Relaxed structures from a DFT study of CHOH adsorbed on Mo(110) precovered with 5.3 Br per nm²

They can include metastable forms and reference structures, such as a clean host or a free molecule. Learned potentials proposed many of the starting structures, and made any amorphous part.

A slab (Br6CH2Mo64O), relaxed in rev-vdW-DF2 with the first 32 atoms held:
74
Lattice="10.9074 0 0 -3.6358 10.2836 0 0 0 22.5" pbc="T T F"
Mo 0 0 6
Mo 2.727 0 6
Mo 5.454 0 6
Mo 8.181 0 6
Mo -0.909 2.571 6
Mo 1.818 2.571 6
Mo 4.545 2.571 6
Mo 7.272 2.571 6
Mo -1.818 5.142 6
Mo 0.909 5.142 6
Mo 3.636 5.142 6
Mo 6.363 5.142 6
Mo -2.727 7.713 6
Mo 0 7.713 6
Mo 2.727 7.713 6
Mo 5.454 7.713 6
Mo 0.909 1.285 8.226
Mo 3.636 1.285 8.226
Mo 6.363 1.285 8.226
Mo 9.089 1.285 8.226
Mo 0 3.856 8.226
Mo 2.727 3.856 8.226
Mo 5.454 3.856 8.226
Mo 8.181 3.856 8.226
Mo -0.909 6.427 8.226
Mo 1.818 6.427 8.226
Mo 4.545 6.427 8.226
Mo 7.272 6.427 8.226
Mo -1.818 8.998 8.226
Mo 0.909 8.998 8.226
Mo 3.636 8.998 8.226
Mo 6.363 8.998 8.226
Mo 8.183 0.008 10.438
Mo -0.884 2.585 10.431
Mo 7.289 2.562 10.435
Mo 5.441 7.723 10.427
Mo 2.727 0.002 10.481
Mo 5.454 0.01 10.477
Mo 1.807 2.586 10.456
Mo 4.551 2.579 10.488
Mo 0.913 5.148 10.481
Mo 3.646 5.148 10.454
Mo 6.365 5.142 10.48
Mo 9.082 5.138 10.453
Mo 0.007 7.701 10.455
Mo 2.713 7.714 10.455
Mo 8.18 7.706 10.485
Mo 7.271 10.276 10.473
Mo 3.581 1.315 12.57
Mo 9.049 1.292 12.59
Mo 5.526 3.795 12.579
Mo 8.201 3.832 12.65
Mo -0.041 3.851 12.559
Mo 1.857 6.419 12.565
Mo 4.524 6.432 12.65
Mo 7.196 6.5 12.57
Mo -1.767 8.974 12.588
Mo 3.706 8.992 12.581
Mo 6.379 1.239 12.735
Mo 0.88 1.257 12.745
Mo 2.741 3.873 12.735
Mo -0.917 6.423 12.729
Mo 0.899 9.012 12.736
Mo 6.392 9.038 12.701
C 8.017 0.188 14.132
H 4.243 9.306 14.375
Br 8.311 5.513 14.748
Br 4.721 0.59 14.784
Br 1.1 3.097 14.78
Br 4.413 4.77 14.765
Br 0.729 7.173 14.782
Br -2.941 9.679 14.809
H 8.248 1.58 15.44
O 8.082 0.616 15.46

A slab (Br6CH2Mo64O), relaxed in rev-vdW-DF2 with the first 32 atoms held:
74
Lattice="10.9074 0 0 -3.6358 10.2836 0 0 0 22.5" pbc="T T F"
Mo 0 0 6
Mo 2.727 0 6
Mo 5.454 0 6
Mo 8.181 0 6
Mo -0.909 2.571 6
Mo 1.818 2.571 6
Mo 4.545 2.571 6
Mo 7.272 2.571 6
Mo -1.818 5.142 6
Mo 0.909 5.142 6
Mo 3.636 5.142 6
Mo 6.363 5.142 6
Mo -2.727 7.713 6
Mo 0 7.713 6
Mo 2.727 7.713 6
Mo 5.454 7.713 6
Mo 0.909 1.285 8.226
Mo 3.636 1.285 8.226
Mo 6.363 1.285 8.226
Mo 9.089 1.285 8.226
Mo 0 3.856 8.226
Mo 2.727 3.856 8.226
Mo 5.454 3.856 8.226
Mo 8.181 3.856 8.226
Mo -0.909 6.427 8.226
Mo 1.818 6.427 8.226
Mo 4.545 6.427 8.226
Mo 7.272 6.427 8.226
Mo -1.818 8.998 8.226
Mo 0.909 8.998 8.226
Mo 3.636 8.998 8.226
Mo 6.363 8.998 8.226
Mo 3.656 5.141 10.446
Mo 0.008 7.721 10.428
Mo 2.72 7.686 10.435
Mo 4.552 10.275 10.435
Mo -0.889 2.586 10.466
Mo 1.816 2.578 10.477
Mo 4.547 2.564 10.475
Mo 7.248 2.569 10.459
Mo -1.813 5.14 10.462
Mo 0.903 5.12 10.47
Mo 6.364 5.15 10.463
Mo 5.437 7.715 10.473
Mo 8.174 7.726 10.459
Mo -0.932 10.282 10.451
Mo 1.826 10.273 10.483
Mo 7.266 10.277 10.474
Mo 3.705 1.259 12.614
Mo 6.401 1.262 12.647
Mo 9.043 1.277 12.597
Mo 8.207 3.832 12.589
Mo 2.686 3.906 12.604
Mo -0.97 6.423 12.59
Mo 1.87 6.436 12.585
Mo 4.528 6.435 12.608
Mo 7.225 6.426 12.601
Mo -1.734 8.926 12.613
Mo 0.826 9.04 12.62
Mo 0.917 1.303 12.683
Mo -0.008 3.841 12.726
Mo 5.46 3.84 12.715
Mo 3.645 8.987 12.695
Mo 6.33 9.058 12.705
C 4.789 10.098 14.172
H 8.493 0.992 14.383
Br -1.457 4.924 14.749
Br 2.013 8.056 14.739
Br 5.109 2.049 14.796
Br 1.493 2.998 14.794
Br 5.759 5.723 14.801
Br -2.903 9.687 14.754
H 4.667 8.745 15.54
O 4.84 9.706 15.506

A slab (Br6CH2Mo64O), relaxed in rev-vdW-DF2 with the first 32 atoms held:
74
Lattice="10.9074 0 0 -3.6358 10.2836 0 0 0 22.5" pbc="T T F"
Mo 0 0 6
Mo 2.727 0 6
Mo 5.454 0 6
Mo 8.181 0 6
Mo -0.909 2.571 6
Mo 1.818 2.571 6
Mo 4.545 2.571 6
Mo 7.272 2.571 6
Mo -1.818 5.142 6
Mo 0.909 5.142 6
Mo 3.636 5.142 6
Mo 6.363 5.142 6
Mo -2.727 7.713 6
Mo 0 7.713 6
Mo 2.727 7.713 6
Mo 5.454 7.713 6
Mo 0.909 1.285 8.226
Mo 3.636 1.285 8.226
Mo 6.363 1.285 8.226
Mo 9.089 1.285 8.226
Mo 0 3.856 8.226
Mo 2.727 3.856 8.226
Mo 5.454 3.856 8.226
Mo 8.181 3.856 8.226
Mo -0.909 6.427 8.226
Mo 1.818 6.427 8.226
Mo 4.545 6.427 8.226
Mo 7.272 6.427 8.226
Mo -1.818 8.998 8.226
Mo 0.909 8.998 8.226
Mo 3.636 8.998 8.226
Mo 6.363 8.998 8.226
Mo 4.548 2.579 10.435
Mo 7.275 2.602 10.44
Mo 9.979 2.588 10.418
Mo -0.026 7.701 10.438
Mo 2.732 0.012 10.468
Mo 8.177 0.002 10.466
Mo 1.831 2.571 10.488
Mo -1.813 5.14 10.465
Mo 0.906 5.131 10.473
Mo 3.639 5.142 10.477
Mo 6.357 5.132 10.454
Mo 2.707 7.708 10.48
Mo 5.415 7.737 10.499
Mo 8.179 7.704 10.473
Mo -3.616 10.28 10.465
Mo 1.827 10.277 10.469
Mo 0.813 1.317 12.547
Mo 6.282 1.315 12.514
Mo 9.056 1.271 12.608
Mo 2.827 3.791 12.618
Mo 8.244 3.769 12.64
Mo -0.836 6.409 12.613
Mo 4.652 6.394 12.615
Mo 7.244 6.466 12.606
Mo 0.896 8.992 12.57
Mo 6.359 9.023 12.608
Mo 3.596 1.273 12.721
Mo -0.071 3.881 12.661
Mo 5.405 3.912 12.678
Mo 1.775 6.504 12.653
Mo -1.794 8.999 12.713
Mo 3.595 9.037 12.946
C 5.126 9.948 14.164
Br 5.473 0.001 14.729
H 8.612 0.634 14.723
Br -2.135 7.158 14.745
Br 1.934 0.538 14.755
Br 1.401 4.244 14.809
Br 3.493 7.113 14.839
Br 6.829 3.756 14.888
O 6.12 9.164 14.883
H 5.691 8.329 15.18

A slab (Br6CH2Mo64O), relaxed in rev-vdW-DF2 with the first 32 atoms held:
74
Lattice="10.9074 0 0 -3.6358 10.2836 0 0 0 22.5" pbc="T T F"
Mo 0 0 6
Mo 2.727 0 6
Mo 5.454 0 6
Mo 8.181 0 6
Mo -0.909 2.571 6
Mo 1.818 2.571 6
Mo 4.545 2.571 6
Mo 7.272 2.571 6
Mo -1.818 5.142 6
Mo 0.909 5.142 6
Mo 3.636 5.142 6
Mo 6.363 5.142 6
Mo -2.727 7.713 6
Mo 0 7.713 6
Mo 2.727 7.713 6
Mo 5.454 7.713 6
Mo 0.909 1.285 8.226
Mo 3.636 1.285 8.226
Mo 6.363 1.285 8.226
Mo 9.089 1.285 8.226
Mo 0 3.856 8.226
Mo 2.727 3.856 8.226
Mo 5.454 3.856 8.226
Mo 8.181 3.856 8.226
Mo -0.909 6.427 8.226
Mo 1.818 6.427 8.226
Mo 4.545 6.427 8.226
Mo 7.272 6.427 8.226
Mo -1.818 8.998 8.226
Mo 0.909 8.998 8.226
Mo 3.636 8.998 8.226
Mo 6.363 8.998 8.226
Mo 10.888 0.009 10.441
Mo -1.798 5.13 10.432
Mo 0.94 5.162 10.42
Mo 5.461 7.705 10.443
Mo 4.527 10.275 10.444
Mo 1.816 2.563 10.476
Mo 4.541 2.57 10.485
Mo 7.272 2.578 10.479
Mo 9.994 2.575 10.45
Mo 6.366 5.144 10.486
Mo 3.626 5.154 10.454
Mo -0.007 7.713 10.451
Mo 2.732 7.716 10.48
Mo 8.18 7.71 10.48
Mo -0.913 10.279 10.485
Mo 1.825 10.272 10.452
Mo 3.679 1.246 12.582
Mo 9.123 1.242 12.624
Mo -0.025 3.909 12.581
Mo 5.395 3.88 12.571
Mo -0.884 6.416 12.649
Mo 1.784 6.424 12.552
Mo 7.359 6.352 12.569
Mo 3.672 8.987 12.554
Mo -1.865 9.062 12.565
Mo 0.892 1.329 12.736
Mo 6.371 1.303 12.742
Mo 8.197 3.782 12.73
Mo 4.572 6.444 12.737
Mo 0.904 8.997 12.734
Mo 6.346 8.973 12.68
Mo 2.695 3.815 12.75
H 10.29 0.256 13.775
C 9.88 2.743 13.958
Br 2.519 1.97 14.805
Br 6.529 3.188 14.814
Br 2.914 5.668 14.772
Br 6.249 7.277 14.77
Br -0.76 8.074 14.757
Br 2.557 9.754 14.782
O -0.946 2.704 15.322
H 9.217 2.182 15.687

A slab (Br6CH2Mo64O), relaxed in rev-vdW-DF2 with the first 32 atoms held:
74
Lattice="10.9074 0 0 -3.6358 10.2836 0 0 0 22.5" pbc="T T F"
Mo 0 0 6
Mo 2.727 0 6
Mo 5.454 0 6
Mo 8.181 0 6
Mo -0.909 2.571 6
Mo 1.818 2.571 6
Mo 4.545 2.571 6
Mo 7.272 2.571 6
Mo -1.818 5.142 6
Mo 0.909 5.142 6
Mo 3.636 5.142 6
Mo 6.363 5.142 6
Mo -2.727 7.713 6
Mo 0 7.713 6
Mo 2.727 7.713 6
Mo 5.454 7.713 6
Mo 0.909 1.285 8.226
Mo 3.636 1.285 8.226
Mo 6.363 1.285 8.226
Mo 9.089 1.285 8.226
Mo 0 3.856 8.226
Mo 2.727 3.856 8.226
Mo 5.454 3.856 8.226
Mo 8.181 3.856 8.226
Mo -0.909 6.427 8.226
Mo 1.818 6.427 8.226
Mo 4.545 6.427 8.226
Mo 7.272 6.427 8.226
Mo -1.818 8.998 8.226
Mo 0.909 8.998 8.226
Mo 3.636 8.998 8.226
Mo 6.363 8.998 8.226
Mo 8.177 0.012 10.437
Mo -0.898 2.595 10.448
Mo -1.797 5.143 10.415
Mo 2.729 7.681 10.442
Mo -0.002 0.025 10.469
Mo 2.732 0.005 10.47
Mo 1.812 2.568 10.45
Mo 4.567 2.552 10.487
Mo 7.29 2.566 10.484
Mo 3.629 5.135 10.458
Mo 6.359 5.147 10.476
Mo 0.908 5.152 10.46
Mo -2.725 7.72 10.481
Mo -0.007 7.708 10.462
Mo 5.46 7.715 10.461
Mo 1.818 10.275 10.489
Mo 7.329 6.364 12.546
Mo 3.552 1.371 12.634
Mo 2.806 3.835 12.629
Mo 8.152 3.831 12.621
Mo -0.103 3.878 12.588
Mo 5.417 3.885 12.596
Mo 1.765 6.502 12.608
Mo -1.894 9.037 12.638
Mo 0.985 8.986 12.626
Mo 3.651 9.034 12.56
Mo 0.987 1.218 12.659
Mo 9.115 1.203 12.698
Mo -0.847 6.397 12.669
Mo 4.552 6.431 12.718
Mo 6.371 8.976 12.692
Mo 6.465 1.272 12.863
C 7.998 0.081 14.207
H 4.08 9.2 14.348
Br 4.684 0.393 14.747
Br -0.212 2.263 14.745
Br 6.178 7.233 14.746
Br 6.716 3.321 14.818
Br 2.869 5.49 14.751
Br -1.176 7.773 14.875
O 8.085 0.314 15.573
H 8.382 1.236 15.707

A slab (Br6Mo64), relaxed in rev-vdW-DF2 with the first 32 atoms held:
70
Lattice="10.9074 0 0 -3.6358 10.2836 0 0 0 22.5" pbc="T T F"
Mo 0 0 6
Mo 2.727 0 6
Mo 5.454 0 6
Mo 8.181 0 6
Mo -0.909 2.571 6
Mo 1.818 2.571 6
Mo 4.545 2.571 6
Mo 7.272 2.571 6
Mo -1.818 5.142 6
Mo 0.909 5.142 6
Mo 3.636 5.142 6
Mo 6.363 5.142 6
Mo -2.727 7.713 6
Mo 0 7.713 6
Mo 2.727 7.713 6
Mo 5.454 7.713 6
Mo 0.909 1.285 8.226
Mo 3.636 1.285 8.226
Mo 6.363 1.285 8.226
Mo 9.089 1.285 8.226
Mo 0 3.856 8.226
Mo 2.727 3.856 8.226
Mo 5.454 3.856 8.226
Mo 8.181 3.856 8.226
Mo -0.909 6.427 8.226
Mo 1.818 6.427 8.226
Mo 4.545 6.427 8.226
Mo 7.272 6.427 8.226
Mo -1.818 8.998 8.226
Mo 0.909 8.998 8.226
Mo 3.636 8.998 8.226
Mo 6.363 8.998 8.226
Mo -1.796 5.144 10.414
Mo 0.002 0.02 10.451
Mo 2.734 0.006 10.473
Mo -0.911 2.576 10.471
Mo 1.81 2.562 10.455
Mo 4.557 2.555 10.484
Mo 7.284 2.565 10.465
Mo 0.908 5.148 10.458
Mo 3.626 5.132 10.456
Mo 6.355 5.149 10.479
Mo -2.724 7.717 10.481
Mo -0.005 7.703 10.455
Mo 2.738 7.695 10.469
Mo 5.461 7.716 10.455
Mo 1.82 10.272 10.478
Mo 4.532 10.278 10.452
Mo 9.109 1.23 12.629
Mo 3.551 1.369 12.646
Mo 2.8 3.831 12.631
Mo -0.098 3.881 12.602
Mo 5.421 3.881 12.603
Mo 8.159 3.865 12.613
Mo 7.325 6.365 12.564
Mo 1.762 6.501 12.619
Mo -1.885 9.038 12.623
Mo 0.978 8.962 12.62
Mo 3.649 9.025 12.581
Mo 6.33 8.989 12.637
Mo 0.989 1.222 12.659
Mo 6.453 1.277 12.731
Mo -0.851 6.389 12.663
Mo 4.546 6.409 12.713
Br 4.783 0.35 14.72
Br -0.318 2.171 14.727
Br 6.101 7.34 14.72
Br 6.776 3.204 14.771
Br 2.885 5.487 14.751
Br -1.205 7.771 14.869
